Relaxed point defects in BaV2O6 (C222)

Each is one defect in a periodic cell, named by the atoms that it adds and removes. Nearby atoms may have rearranged, and its site needn't be the most stable one. Unless it was free, the lattice is the bulk crystal's, which may come from another functional.

Si in place of one V atom (Ba9O54SiV17, charge -1), relaxed in r2SCAN:
81
Lattice="-4.2401 -6.3331 7.9308 -4.2401 6.3331 7.9308 -8.4803 0 -7.9308" pbc="T T T"
O -7.042 -0.052 -5.576
Ba -8.505 -2.054 -3.937
O -9.929 -0.017 -2.395
O -7.096 -0.007 -2.381
V -5.749 -0.944 -2.075
V -11.245 0.967 -2.114
O -4.254 -0.007 -2.026
O -7.692 2.895 -1.441
O -9.333 -2.676 -1.32
O -10.832 1.762 -0.557
O -6.11 -1.706 -0.485
V -10.681 -3.044 -0.41
O -10.472 4.729 -0.447
Ba -8.567 -0.062 0.047
V -6.324 -3.169 0.544
O -6.14 1.66 0.468
V -10.637 3.198 0.511
O -10.403 -4.539 0.573
O -10.954 -1.631 0.626
O -9.274 2.923 1.41
O -7.648 -2.861 1.485
O -11.958 3.437 1.477
O -12.591 -0.056 1.95
O -4.225 -0.038 1.936
V -2.732 -0.975 2.026
V -5.719 0.907 2.043
V -9.948 -5.415 2.077
Si -11.19 -0.916 2.155
O -9.89 0.014 2.341
O -7.043 -0.051 2.371
O -1.404 -0.017 2.356
O -2.772 -2.085 3.246
O -7.073 4.289 3.247
O -11.3 -2.033 3.271
O -14.048 1.958 3.313
O -5.663 2.014 3.26
O -9.849 -4.414 3.373
Ba -12.655 -4.122 3.947
Ba -8.609 -2.048 3.932
Ba -8.562 1.991 3.885
O -7.031 -4.308 4.588
O -5.616 -2.036 4.61
O -2.809 2.026 4.555
O -9.929 4.279 4.643
O -14.218 -2.009 4.709
O -11.317 2.038 4.731
O -7.083 -0.012 5.491
O -9.884 -0.017 5.597
O -15.551 0.111 5.559
V -7.002 -5.405 5.809
V -5.73 -0.936 5.824
V -14.253 -0.885 5.908
O -4.269 0.046 5.944
V -11.231 0.915 5.927
O -12.726 -0.014 6.049
O -5.018 3.405 6.44
O -9.247 -2.922 6.457
O -7.674 2.728 6.512
O -3.51 -3.437 6.564
O -6.644 -4.634 7.393
V -10.579 -3.179 7.405
O -6.151 -1.683 7.412
V -6.325 3.102 7.409
O -10.821 1.668 7.504
Ba -4.256 -6.148 7.94
Ba -8.414 0.066 7.946
V -6.422 -3.16 8.405
O -10.753 -1.681 8.399
O -6.053 1.658 8.446
O -6.572 4.615 8.374
O -5.105 -3.544 9.337
O -7.76 -2.838 9.329
O -9.209 2.84 9.38
O -12.686 0.003 9.797
V -11.203 -0.937 9.967
V -5.597 0.86 10.012
O -6.954 -0.087 10.307
O -9.858 0.002 10.327
Ba -8.487 -2.077 11.883
Ba -8.422 2.054 11.902
O -9.889 -0.022 13.471

Si in place of one V atom (Ba9O54SiV17, charge +1), loosely relaxed in r2SCAN:
81
Lattice="-4.2401 -6.3331 7.9308 -4.2401 6.3331 7.9308 -8.4803 0 -7.9308" pbc="T T T"
O -7.101 -0.035 -5.511
Ba -8.45 1.992 -3.878
O -9.878 -0.048 -2.419
O -7.066 0.12 -2.26
V -11.215 0.897 -2.071
V -5.692 -0.798 -1.985
O -4.224 0.175 -1.696
O -9.282 -2.888 -1.474
V -10.64 -3.282 -0.603
O -10.216 4.503 -0.564
O -6.155 -1.706 -0.502
O -10.822 1.581 -0.464
Ba -12.651 6.001 -0.002
Ba -8.611 -0.293 0.061
O -10.421 -4.746 0.436
O -10.953 -1.802 0.375
V -6.39 -3.174 0.502
O -6.145 1.664 0.459
V -10.547 3.084 0.489
O -7.739 -2.812 1.409
O -11.897 3.534 1.354
O -13.039 -2.8 1.499
O -12.854 -0.193 1.54
O -9.278 2.708 1.483
Si -11.896 -1.491 1.706
O -4.381 -0.109 1.995
V -5.836 0.9 2.044
V -10.014 -5.416 2.052
V -2.795 -0.893 2.09
O -7.262 0.065 2.388
O -1.497 0.135 2.351
O -10.525 -0.713 2.591
O -9.997 -4.247 3.217
O -13.986 1.924 3.184
O -5.684 2.033 3.226
O -2.751 -2.022 3.292
O -11.36 -1.835 3.252
O -7.027 4.347 3.355
Ba -12.696 4.23 3.939
Ba -8.557 -2.087 3.982
Ba -8.464 2.16 4.021
O -14.064 -2.042 4.533
O -5.715 -1.973 4.55
O -11.192 2.143 4.671
O -2.782 2.054 4.694
O -9.807 4.525 4.656
O -7.009 -4.234 4.831
O -15.562 -0.127 5.546
O -9.902 0.003 5.531
O -7.079 0.086 5.509
V -14.15 -0.992 5.796
V -5.759 -0.891 5.781
V -11.23 0.97 5.83
O -4.244 -0.02 5.91
O -12.751 0.079 5.858
V -6.92 -5.311 6.067
O -3.476 -3.587 6.38
O -11.814 -3.318 6.396
O -7.744 2.959 6.477
O -5.044 3.525 6.529
O -9.15 -2.761 6.626
V -10.549 -3.137 7.442
O -6.196 -1.672 7.383
V -6.412 3.204 7.423
O -10.86 1.658 7.452
O -6.235 -4.535 7.611
Ba -8.545 0.018 7.909
O -6.244 1.688 8.372
V -6.072 -3.012 8.498
O -10.82 -1.697 8.499
O -6.606 4.664 8.455
O -9.304 2.853 9.373
O -7.353 -2.881 9.493
O -12.746 0.013 9.939
V -5.734 0.857 9.882
V -11.235 -0.9 10.051
O -7.097 -0.026 10.285
O -9.905 0.069 10.344
Ba -8.482 2.056 11.848
Ba -8.488 -2.076 11.916
O -9.932 -0.016 13.576

Si in place of one V atom (Ba9O54SiV17, charge +3), loosely relaxed in r2SCAN:
81
Lattice="-4.2401 -6.3331 7.9308 -4.2401 6.3331 7.9308 -8.4803 0 -7.9308" pbc="T T T"
O -7.08 0.043 -5.491
Ba -8.696 2.053 -4.257
Ba -8.555 -2.12 -3.955
O -9.789 0.06 -2.4
O -6.911 0.687 -2.306
V -11.177 0.948 -2.066
V -5.674 -0.613 -1.839
O -7.113 2.057 -1.846
O -11.69 -3.365 -1.611
O -4.093 0.005 -1.63
O -9.05 -2.708 -1.291
V -10.472 -3.126 -0.527
O -10.817 1.664 -0.459
O -10.195 4.573 -0.52
O -6.212 -1.43 -0.397
Ba -12.583 6 0.022
Ba -8.624 -0.007 0.186
O -10.385 -4.623 0.488
V -6.447 -3.023 0.533
O -10.857 -1.689 0.506
V -10.537 3.148 0.522
O -6.138 1.641 0.628
O -11.875 3.571 1.416
O -7.743 -2.706 1.5
O -9.227 2.758 1.459
V -9.93 -5.432 2.037
V -2.747 -0.96 2.011
O -12.789 -0.138 2.008
O -4.304 -0.123 1.993
V -11.265 -1.013 2.112
V -5.751 0.84 2.225
O -1.438 0.039 2.302
O -9.956 -0.049 2.506
O -7.148 0.009 2.59
O -11.311 -2.205 3.249
O -2.726 -2.092 3.201
O -9.678 -4.381 3.265
O -7.058 4.29 3.295
O -14.127 1.928 3.363
O -5.552 2.01 3.353
Ba -8.552 -2.044 4.036
Ba -8.488 2.111 4.004
O -14.006 -2.011 4.629
O -5.636 -1.999 4.581
O -11.18 2.151 4.633
O -2.785 2.087 4.684
O -10.013 4.712 4.836
O -7.043 -4.215 4.918
O -15.564 -0.081 5.554
O -7.05 -0.092 5.697
O -9.927 0.038 5.654
V -14.146 -0.919 5.844
V -5.645 -0.972 5.858
O -4.19 0.006 5.916
O -12.765 0.18 5.911
V -11.247 1.05 5.862
V -6.821 -5.42 5.996
O -10.104 -3.567 6.249
O -7.623 2.809 6.497
O -4.941 3.538 6.477
O -10.895 1.862 7.432
V -6.271 3.17 7.4
O -5.876 -1.853 7.467
O -6.251 -4.716 7.587
Si -10.002 -3.268 7.919
Ba -8.508 0.489 7.942
O -8.442 -2.837 8.093
V -6.681 -3.144 8.265
O -6.576 4.664 8.346
O -10.886 -2.023 8.37
O -6.041 1.748 8.472
O -9.339 2.94 9.353
O -12.783 -0.182 9.72
O -6.273 -3.135 9.832
V -11.28 -1.071 9.901
V -5.729 0.884 10.028
O -9.972 -0.068 10.147
O -7.133 -0.013 10.25
Ba -8.408 -2.034 11.868
Ba -8.435 2.087 11.882
O -9.804 -0.01 13.397

Si in place of one V atom (Ba9O54SiV17, atomic moments summing to 0.8 μB), loosely relaxed in r2SCAN:
81
Lattice="-4.2401 -6.3331 7.9308 -4.2401 6.3331 7.9308 -8.4803 0 -7.9308" pbc="T T T"
O -7.052 -0.015 -5.566
Ba -8.483 -2.069 -3.962
O -9.873 0.001 -2.421
O -7.069 0.026 -2.374
V -5.734 -0.931 -2.058
V -11.231 0.927 -2.113
O -4.237 -0.005 -1.958
O -11.961 -3.489 -1.404
O -9.319 -2.747 -1.393
O -7.69 2.863 -1.435
V -10.649 -3.082 -0.467
O -6.143 -1.685 -0.478
O -10.849 1.692 -0.533
O -10.386 4.645 -0.443
Ba -12.716 -6.181 0.01
Ba -8.497 0.041 0.002
V -6.358 -3.165 0.53
O -10.927 -1.589 0.51
O -6.123 1.675 0.48
V -10.597 3.13 0.517
O -10.379 -4.541 0.555
O -13.476 -3.5 1.421
O -9.245 2.733 1.406
O -7.69 -2.864 1.465
O -11.907 3.397 1.486
O -12.694 -0.101 1.782
Si -11.307 -0.905 1.962
V -2.739 -0.948 2.043
O -4.252 -0.039 1.977
V -9.955 -5.381 2.089
V -5.736 0.92 2.064
O -10.021 -0.025 2.421
O -7.093 -0.012 2.376
O -1.418 0.02 2.382
O -2.767 -2.086 3.236
O -11.262 -1.922 3.205
O -14.04 1.945 3.285
O -5.675 2.029 3.275
O -7.071 4.309 3.275
O -9.906 -4.332 3.355
Ba -12.691 -4.228 3.973
Ba -8.493 -2.07 3.955
Ba -8.502 2.052 3.967
O -7.045 -4.326 4.614
O -5.677 -2.06 4.649
O -2.819 2.024 4.596
O -9.915 4.306 4.647
O -14.152 -2.047 4.684
O -11.309 2.041 4.692
O -7.061 0.019 5.531
O -15.54 0.02 5.572
O -9.877 -0.007 5.566
V -6.988 -5.402 5.855
V -14.212 -0.944 5.904
V -5.733 -0.943 5.856
O -4.226 -0.033 5.919
V -11.229 0.922 5.892
O -12.715 -0.023 6.019
O -5.069 3.402 6.432
O -9.254 -2.875 6.477
O -7.744 2.819 6.53
O -6.586 -4.618 7.426
V -10.585 -3.166 7.416
V -6.376 3.157 7.411
O -6.142 -1.669 7.452
O -10.83 1.678 7.472
Ba -8.46 0.063 7.936
V -6.352 -3.155 8.45
O -10.796 -1.68 8.42
O -6.141 1.698 8.443
O -6.557 4.675 8.379
O -7.675 -2.869 9.399
O -9.255 2.846 9.381
O -12.7 0.029 9.865
V -11.216 -0.92 9.992
V -5.668 0.875 9.972
O -7.017 -0.054 10.308
O -9.868 0.014 10.332
Ba -8.481 -2.067 11.901
Ba -8.444 2.053 11.894
O -9.884 -0.021 13.493

Si in place of one V atom (Ba9O54SiV17, charge +2, atomic moments summing to 0.8 μB), loosely relaxed in r2SCAN:
81
Lattice="-4.2401 -6.3331 7.9308 -4.2401 6.3331 7.9308 -8.4803 0 -7.9308" pbc="T T T"
O -7.075 0.026 -5.499
Ba -8.493 1.927 -3.846
O -9.905 -0.058 -2.403
O -7.065 0.098 -2.28
V -5.703 -0.838 -1.995
V -11.222 0.901 -2.019
O -4.22 0.128 -1.762
O -11.863 -3.556 -1.586
O -9.199 -2.871 -1.458
V -10.561 -3.292 -0.618
O -10.189 4.454 -0.623
O -6.151 -1.682 -0.475
O -10.775 1.556 -0.416
Ba -8.557 -0.222 0.042
Ba -12.608 5.953 -0.002
O -10.377 -4.771 0.389
O -10.931 -1.812 0.405
V -6.398 -3.161 0.516
O -6.18 1.684 0.492
V -10.501 3.086 0.495
O -11.856 3.553 1.347
O -7.741 -2.801 1.435
O -12.814 -0.167 1.438
O -13.112 -2.88 1.527
Si -12.108 -1.587 1.492
O -9.23 2.738 1.495
O -4.375 -0.09 2.015
V -10.017 -5.321 2.063
V -2.792 -0.883 2.086
V -5.839 0.906 2.068
O -1.489 0.144 2.335
O -7.252 0.045 2.414
O -10.308 -0.573 2.742
O -11.245 -1.54 3.004
O -10.124 -4.053 3.131
O -13.983 1.904 3.164
O -2.734 -2.025 3.274
O -5.704 2.033 3.258
O -7.06 4.373 3.379
Ba -12.678 4.222 3.921
Ba -8.447 2.156 4.036
Ba -4.288 4.245 3.999
Ba -8.41 -2.155 4.071
O -13.97 -2.017 4.45
O -5.663 -2.006 4.638
O -11.201 2.094 4.619
O -9.851 4.46 4.666
O -6.969 -4.3 4.783
O -2.787 2.08 4.767
O -15.549 -0.167 5.511
O -7.078 0.034 5.548
O -9.924 -0.016 5.558
V -14.124 -1.014 5.75
V -11.239 0.975 5.831
V -5.744 -0.909 5.855
O -12.764 0.094 5.868
V -6.914 -5.382 6.019
O -4.261 -0.005 6.017
O -11.773 -3.31 6.38
O -7.783 2.964 6.486
O -5.075 3.505 6.53
O -9.136 -2.725 6.716
O -10.873 1.694 7.44
V -6.447 3.216 7.424
V -10.565 -3.102 7.484
O -6.222 -1.713 7.453
O -6.292 -4.581 7.582
Ba -8.593 0.055 7.927
O -6.286 1.695 8.38
O -6.617 4.683 8.441
V -6.194 -3.099 8.498
O -10.911 -1.659 8.521
O -9.31 2.841 9.378
O -7.47 -2.987 9.487
V -5.739 0.856 9.853
V -11.262 -0.86 10.09
O -12.724 0.158 10.076
O -7.059 -0.074 10.262
O -9.884 0.047 10.364
Ba -8.449 2.044 11.839
O -9.907 -0.074 13.574

N in place of one O atom (Ba9NO53V18, charge -1), loosely relaxed in r2SCAN:
81
Lattice="-4.2401 -6.3331 7.9308 -4.2401 6.3331 7.9308 -8.4803 0 -7.9308" pbc="T T T"
O -7.084 -0.014 -5.546
Ba -8.508 -2.069 -3.955
Ba -8.454 2.092 -3.955
O -9.894 0.003 -2.418
O -7.075 -0.009 -2.369
V -5.726 -0.95 -2.084
V -11.223 0.951 -2.066
O -4.238 -0.007 -2.004
O -7.671 2.947 -1.49
O -11.964 -3.543 -1.407
O -9.226 -2.719 -1.386
V -10.602 -3.14 -0.492
O -6.081 -1.734 -0.505
O -10.799 1.707 -0.497
O -10.431 4.678 -0.473
Ba -12.695 -6.12 -0.007
Ba -8.544 -0.276 0.01
O -6.158 1.676 0.447
O -10.331 -4.655 0.516
V -6.291 -3.201 0.517
V -10.613 3.18 0.53
N -10.899 -1.749 0.554
O -7.607 -2.864 1.467
O -9.271 2.945 1.467
O -11.953 3.428 1.468
O -4.227 0.014 1.88
V -2.738 -0.922 2.014
O -12.744 0.021 1.984
V -5.736 0.923 2.017
V -9.964 -5.413 2.081
V -11.224 -0.937 2.097
O -7.039 -0.06 2.363
O -9.846 0.022 2.374
O -1.411 0.036 2.354
O -2.819 -2.012 3.245
O -5.667 2.021 3.243
O -9.877 -4.335 3.324
O -14.161 2.045 3.306
O -7.041 4.286 3.299
O -11.277 -2.03 3.353
Ba -8.494 2.036 3.924
Ba -8.515 -2.06 3.956
O -7.046 -4.303 4.612
O -2.82 2.048 4.64
O -9.912 4.299 4.612
O -14.161 -2.039 4.666
O -5.662 -2.028 4.652
O -11.291 2.029 4.671
O -15.544 0.031 5.528
O -7.068 0.024 5.544
O -9.888 -0.035 5.555
V -6.996 -5.393 5.841
V -14.223 -0.932 5.88
V -5.726 -0.923 5.867
V -11.225 0.915 5.879
O -12.719 -0.01 5.994
O -4.243 0.021 5.965
O -5.046 3.4 6.434
O -9.229 -2.86 6.49
O -7.721 2.838 6.482
O -6.629 -4.619 7.42
V -10.587 -3.157 7.399
V -6.368 3.151 7.395
O -6.139 -1.666 7.453
O -10.806 1.649 7.467
Ba -8.469 0.007 7.951
V -6.409 -3.147 8.438
O -10.789 -1.684 8.425
O -6.155 1.687 8.421
O -6.561 4.66 8.371
O -7.757 -2.813 9.347
O -5.106 -3.514 9.391
O -9.181 2.804 9.353
O -12.724 -0.041 9.891
V -11.224 -0.948 10.005
V -5.733 0.939 10.011
O -9.902 0.022 10.337
O -7.075 -0.018 10.33
Ba -8.484 -2.064 11.899
Ba -8.443 2.082 11.927
O -9.884 -0.004 13.489

N in place of one O atom (Ba9NO53V18, charge +1), loosely relaxed in r2SCAN:
81
Lattice="-4.2401 -6.3331 7.9308 -4.2401 6.3331 7.9308 -8.4803 0 -7.9308" pbc="T T T"
O -7.066 -0.016 -5.604
Ba -8.444 -2.061 -3.973
Ba -8.426 2.074 -3.937
O -9.86 0.024 -2.358
O -7.045 0.012 -2.386
V -5.711 -0.956 -2.086
V -11.255 0.914 -2.135
O -4.205 -0.067 -1.945
O -9.257 -2.79 -1.452
O -11.945 -3.474 -1.441
V -10.594 -3.148 -0.534
O -6.13 -1.728 -0.517
O -11.072 1.698 -0.508
N -8.422 2.808 -0.454
O -10.633 4.706 -0.465
Ba -8.446 -0.24 0.008
V -10.484 3.12 0.338
O -10.348 -4.641 0.433
V -6.368 -3.173 0.522
O -10.818 -1.688 0.488
O -6.024 1.674 0.49
O -8.802 2.714 0.918
O -13.453 -3.53 1.394
O -7.701 -2.799 1.44
O -11.348 3.252 1.711
O -12.737 -0.012 1.932
V -9.946 -5.429 2.001
O -4.216 -0.011 2.018
V -11.236 -0.911 2.056
V -2.704 -0.905 2.056
V -5.714 0.924 2.088
O -9.899 0.049 2.368
O -7.061 -0.024 2.389
O -1.376 0.05 2.411
O -9.872 -4.323 3.211
O -2.742 -2.062 3.227
O -7.067 4.299 3.216
O -11.299 -2.015 3.273
O -5.683 2.035 3.304
O -14.067 2.022 3.367
Ba -8.547 -2.073 3.983
Ba -8.455 2.049 3.983
O -7.159 -4.326 4.603
O -2.797 2.016 4.579
O -9.899 4.285 4.615
O -14.161 -2.059 4.72
O -5.779 -2.09 4.675
O -11.305 1.977 4.691
O -7.082 0.045 5.536
O -15.521 0.086 5.482
O -9.866 -0.042 5.605
V -7.011 -5.388 5.844
V -5.765 -0.938 5.848
O -4.227 -0.08 5.812
V -14.258 -0.913 5.896
V -11.233 0.877 5.906
O -10.367 -3.147 6.006
O -12.712 -0.087 6.064
O -5.077 3.447 6.418
O -7.747 2.811 6.558
O -6.647 -4.535 7.388
V -6.372 3.225 7.412
V -10.893 -3.216 7.546
O -6.139 -1.617 7.473
O -10.858 1.671 7.479
Ba -4.273 -6.05 7.908
Ba -8.438 0.27 7.973
O -10.617 -1.65 8.407
O -6.537 4.746 8.366
V -6.336 -3.117 8.455
O -6.083 1.823 8.5
O -7.64 -2.847 9.425
O -9.26 2.829 9.361
O -12.71 -0.052 9.763
V -11.174 -0.902 9.959
V -5.705 0.974 10.04
O -7.069 0.052 10.327
O -9.884 0.072 10.372
Ba -8.485 -2.05 11.887
Ba -8.483 2.106 11.893
O -9.867 0.055 13.474

N in place of one O atom (Ba9NO53V18, charge +3), loosely relaxed in r2SCAN:
81
Lattice="-4.2401 -6.3331 7.9308 -4.2401 6.3331 7.9308 -8.4803 0 -7.9308" pbc="T T T"
O -7.074 -0.167 -5.51
Ba -8.517 -2.046 -3.993
Ba -8.498 2.048 -3.959
O -7.147 -0.105 -2.367
O -9.965 -0.02 -2.359
V -5.778 -1.019 -2.06
O -4.312 -0.027 -2.069
V -11.282 0.974 -2.092
O -7.63 2.798 -1.52
O -11.756 -2.792 -1.18
O -10.414 4.625 -0.559
O -10.907 1.668 -0.473
O -6.05 -1.729 -0.443
Ba -8.474 0.357 -0.013
V -11.401 -3.129 0.356
O -10.662 -4.732 0.466
O -6.041 1.828 0.459
V -10.635 3.165 0.484
O -9.975 -2.019 0.981
O -13.064 -3.503 1.141
O -7.317 -3.421 1.305
O -9.26 2.858 1.355
O -11.944 3.512 1.447
N -11.135 -1.655 1.665
O -4.198 0.028 1.806
V -10.032 -5.527 2.004
V -5.665 0.963 1.987
V -2.757 -0.932 2.091
O -7.011 0.001 2.25
O -12.703 0.19 2.283
O -1.392 0.011 2.372
O -9.753 0.364 2.54
O -11.083 -2.04 3.002
V -11.185 -0.176 3.108
O -6.954 4.306 3.08
O -9.945 -4.391 3.19
O -14.326 2.198 3.199
O -5.581 1.997 3.271
O -2.912 -1.915 3.392
Ba -8.264 -2.26 3.622
Ba -8.268 2.214 3.957
O -11.568 1.579 4.234
O -7.006 -4.405 4.546
O -5.635 -2.04 4.525
O -13.863 -1.752 4.637
O -2.693 2.161 4.696
O -10.044 4.111 4.732
O -10.74 -0.611 5.01
O -7.21 -0.12 5.407
V -5.767 -0.918 5.716
V -11.414 0.792 5.719
V -7.027 -5.476 5.794
O -4.379 0.153 5.789
V -14.252 -0.783 5.902
O -9.182 -2.847 6.318
O -12.989 0.456 6.327
O -7.582 2.835 6.433
O -4.939 3.526 6.564
O -10.411 1.613 6.909
O -6.519 -4.638 7.349
V -10.507 -3.116 7.272
O -6.108 -1.732 7.328
V -6.293 3.092 7.434
Ba -8.349 -0.08 7.903
Ba -4.321 5.974 7.918
O -10.728 -1.583 8.215
V -10.281 2.955 8.216
V -6.159 -3.204 8.295
O -6.026 1.542 8.318
O -6.562 4.496 8.527
O -8.906 2.595 9.073
O -7.322 -2.97 9.408
O -12.763 -0.068 9.702
V -11.203 -0.894 9.814
V -5.762 0.994 10.008
O -9.92 0.106 10.175
O -7.071 -0.01 10.312
Ba -8.522 2.048 11.795
Ba -8.49 -2.067 11.869
O -9.985 -0.158 13.449
O -7.19 0.007 13.448

N in place of one O atom (Ba9NO53V18, atomic moments summing to 0.7 μB), relaxed in r2SCAN:
81
Lattice="-4.2401 -6.3331 7.9308 -4.2401 6.3331 7.9308 -8.4803 0 -7.9308" pbc="T T T"
O -7.086 -0.024 -5.541
Ba -8.486 -2.055 -3.951
Ba -8.477 2.07 -3.974
O -9.882 0.003 -2.395
O -7.045 0.033 -2.399
V -5.727 -0.939 -2.055
V -11.238 0.936 -2.093
O -4.224 -0.024 -1.943
O -11.92 -3.519 -1.471
O -9.206 -2.751 -1.369
O -7.708 2.821 -1.416
V -10.569 -3.239 -0.538
O -6.16 -1.661 -0.469
O -10.846 1.713 -0.521
O -10.378 4.657 -0.458
Ba -8.452 0.145 -0.038
O -10.336 -4.759 0.429
V -6.34 -3.171 0.51
O -6.106 1.718 0.496
V -10.601 3.16 0.521
N -10.943 -1.821 0.552
O -13.466 -3.46 1.418
O -9.251 2.794 1.42
O -7.646 -2.921 1.489
O -11.923 3.454 1.472
O -12.734 0.033 1.953
O -4.247 -0.017 1.954
V -9.981 -5.419 2.055
V -11.276 -0.943 2.146
V -2.745 -0.93 2.059
V -5.722 0.937 2.07
O -9.857 -0.071 2.328
O -7.073 -0.003 2.366
O -1.419 0.036 2.381
O -9.944 -4.262 3.226
O -2.804 -2.027 3.284
O -14.164 2.041 3.304
O -5.655 2.019 3.306
O -7.019 4.291 3.289
O -11.355 -1.977 3.428
Ba -8.485 -2.074 3.953
Ba -8.465 2.071 3.966
O -7.068 -4.312 4.641
O -5.687 -2.034 4.632
O -11.307 2.023 4.621
O -2.828 2.019 4.605
O -14.159 -2.055 4.678
O -9.909 4.286 4.661
O -15.544 0.01 5.549
O -9.876 -0.007 5.521
O -7.064 0.037 5.533
V -11.225 0.929 5.847
V -6.986 -5.405 5.866
V -14.209 -0.939 5.884
V -5.739 -0.931 5.852
O -4.237 -0.016 5.948
O -12.71 -0.013 5.97
O -9.278 -2.836 6.467
O -7.719 2.859 6.492
O -5.038 3.46 6.461
O -6.574 -4.641 7.44
V -10.599 -3.149 7.413
O -6.155 -1.676 7.436
O -10.813 1.69 7.42
V -6.368 3.175 7.404
Ba -4.24 -6.309 7.927
Ba -8.481 0.049 7.92
V -6.347 -3.16 8.444
O -10.833 -1.666 8.412
O -6.15 1.703 8.419
O -6.564 4.662 8.406
O -9.215 2.841 9.329
O -7.67 -2.874 9.394
V -11.221 -0.93 10.007
O -12.728 -0.026 9.953
V -5.746 0.952 10.002
O -9.89 0.034 10.313
O -7.076 -0.014 10.311
Ba -8.469 -2.058 11.894
Ba -8.497 2.073 11.88
O -9.884 -0.016 13.472

N in place of one O atom (Ba9NO53V18, charge +2, atomic moments summing to 0.8 μB), loosely relaxed in r2SCAN:
81
Lattice="-4.2401 -6.3331 7.9308 -4.2401 6.3331 7.9308 -8.4803 0 -7.9308" pbc="T T T"
O -7.073 0.016 -5.519
Ba -8.61 -2.132 -3.983
N -6.192 -0.928 -2.948
O -9.732 0.057 -2.412
V -11.16 0.917 -2.126
V -5.028 -1.477 -1.614
O -7.728 2.673 -1.461
O -11.858 -3.451 -1.446
O -9.189 -2.826 -1.386
O -4.153 -0.047 -1.36
O -10.851 1.719 -0.553
O -10.273 4.677 -0.55
V -10.547 -3.145 -0.484
O -6.182 -1.792 -0.35
Ba -8.51 0.057 0.015
Ba -12.606 6.296 0.037
V -10.562 3.197 0.448
O -10.361 -4.63 0.531
O -10.8 -1.645 0.491
O -6.162 1.634 0.484
V -6.46 -3.315 0.663
O -9.25 2.814 1.389
O -11.898 3.574 1.358
O -13.464 -3.229 1.529
O -7.796 -3.011 1.576
O -12.763 0.132 1.754
O -4.236 -0.007 1.912
V -11.291 -0.84 2.015
V -9.98 -5.347 2.137
V -2.751 -0.908 2.089
V -5.748 0.895 2.061
O -9.949 0.113 2.34
O -7.087 -0.06 2.388
O -1.416 0.04 2.392
O -14.239 2.069 3.115
O -2.845 -1.987 3.324
O -11.383 -1.887 3.275
O -5.685 2.01 3.263
O -10.001 -4.239 3.359
O -7.098 4.275 3.371
Ba -12.751 -4.181 3.904
Ba -8.479 1.961 3.892
Ba -8.559 -2.073 4.013
O -9.638 4.517 4.449
O -14.16 -1.985 4.588
O -2.796 2.017 4.592
O -5.761 -2.036 4.652
O -7.197 -4.361 4.8
O -11.122 2.291 4.839
O -15.583 0.02 5.521
O -9.911 0.035 5.512
O -7.026 0.124 5.558
V -14.192 -0.87 5.792
V -5.711 -0.882 5.825
O -12.745 0.154 5.786
O -4.133 -0.08 5.866
V -11.213 1.014 5.891
V -6.939 -5.395 6.04
O -8.068 3.406 6.404
O -5.261 3.406 6.388
O -9.347 -2.796 6.558
V -10.691 -3.218 7.44
O -6.111 -1.616 7.418
V -6.559 3.245 7.356
O -6.355 -4.602 7.515
O -10.856 1.546 7.569
Ba -8.585 -0.324 7.916
O -6.445 1.739 8.257
O -6.519 4.618 8.442
V -6.283 -3.059 8.464
O -11.001 -1.78 8.467
O -7.696 -2.792 9.301
O -9.347 2.807 9.505
V -5.822 0.969 9.824
O -12.724 0.048 10.045
V -11.29 -0.976 10.062
O -7.063 -0.054 10.227
O -9.895 -0.087 10.315
Ba -8.464 -2.079 11.848
Ba -8.49 2.06 11.947
O -9.917 -0.046 13.529

One O vacancy (Ba9O53V18, net moment 2 μB), relaxed in HSE06:
80
Lattice="-4.2334 -6.3764 7.959 -4.2334 6.3764 7.959 -8.4668 0 -7.959" pbc="T T T"
O -7.045 -0.001 -5.558
O -9.631 0.093 -2.361
V -11.069 0.884 -2.048
O -4.135 -0.012 -1.788
O -7.575 2.74 -1.551
O -11.884 -3.46 -1.473
O -9.286 -2.858 -1.415
V -10.606 -3.196 -0.514
O -6.126 -1.809 -0.476
O -10.795 1.662 -0.48
O -10.326 4.61 -0.526
Ba -8.38 -0.278 0.071
O -10.415 -4.682 0.491
V -6.426 -3.217 0.54
O -10.832 -1.726 0.493
O -6.123 1.655 0.464
V -10.584 3.159 0.499
O -7.767 -2.792 1.396
O -11.897 3.519 1.396
O -9.307 2.889 1.461
O -12.721 0.083 1.825
V -11.268 -0.884 2.008
O -4.23 0.038 1.99
V -9.988 -5.421 2.06
V -2.731 -0.913 2.086
V -5.704 0.961 2.057
O -9.908 0.008 2.308
O -7.034 0.046 2.416
O -1.401 0.021 2.377
O -9.96 -4.302 3.236
O -11.368 -1.934 3.234
O -14.146 2.064 3.183
O -5.646 2.111 3.197
O -2.807 -1.99 3.299
O -7.209 4.345 3.306
Ba -12.779 -4.184 3.866
Ba -8.505 2.001 3.896
Ba -4.26 -4.206 3.981
Ba -8.512 -2.156 3.984
Ba -12.701 4.177 3.965
O -14.165 -2.026 4.675
O -5.733 -1.929 4.684
O -11.266 1.994 4.722
O -2.776 1.989 4.748
O -7.118 -4.307 4.752
O -10.026 4.449 4.763
O -15.463 0.008 5.629
O -9.823 0.016 5.601
O -6.866 0.219 5.671
V -6.963 -5.399 5.949
V -14.164 -0.955 5.892
V -5.647 -0.861 5.897
V -11.184 0.903 5.917
O -12.641 -0.077 5.985
O -4.028 -0.142 5.985
V -9.111 4.713 6.078
O -7.931 3.329 6.37
O -9.272 -2.807 6.594
O -5.034 3.673 6.56
V -10.604 -3.25 7.431
O -6.122 -1.67 7.42
V -6.395 3.254 7.36
O -6.516 -4.618 7.504
O -10.85 1.664 7.483
Ba -8.484 -0.231 7.992
Ba -4.25 6.179 7.959
O -6.313 1.737 8.426
V -6.349 -3.122 8.455
O -10.972 -1.837 8.476
O -6.591 4.702 8.512
O -7.683 -2.773 9.336
O -5.071 -3.351 9.427
O -9.403 2.854 9.484
O -12.711 0.057 9.912
V -5.784 0.981 9.939
V -11.309 -1.003 10.024
O -9.924 -0.156 10.301
O -7.058 0.011 10.327
Ba -8.464 -2.072 11.931
O -9.854 0.089 13.537
